Relaxed surfaces of NiP2 (C2/c)

Miller indices refer to the conventional cell with roughly a = 13.6 Å, b = 5.5 Å, c = 5.6 Å, beta = 123.6°. A slab's termination, or an adsorbate's site, needn't be the most stable one. Unless it was free, the lattice is the bulk crystal's, which may come from another functional.

A (100) slab (8 Ni and 16 P atoms), relaxed in RPBE:
24
Lattice="5.5901 0 0 0 5.6255 0 0 0 23.3149" pbc="T T F"
P 0.678 1.544 7.135
P 4.912 4.357 7.135
Ni 4.238 0.758 7.684
Ni 1.352 3.571 7.684
P 2.11 0.041 7.775
P 3.48 2.854 7.775
P 4.932 0.252 9.791
P 0.658 3.065 9.791
Ni 4.147 2.321 10.013
Ni 1.443 5.134 10.013
P 2.123 1.552 10.555
P 3.467 4.364 10.555
P 2.123 1.796 12.76
P 3.467 4.609 12.76
Ni 4.147 1.027 13.302
Ni 1.443 3.84 13.302
P 0.658 0.283 13.524
P 4.932 3.096 13.524
P 3.48 0.495 15.54
P 2.11 3.307 15.54
Ni 4.238 2.59 15.631
Ni 1.352 5.403 15.631
P 0.678 1.804 16.18
P 4.912 4.617 16.18
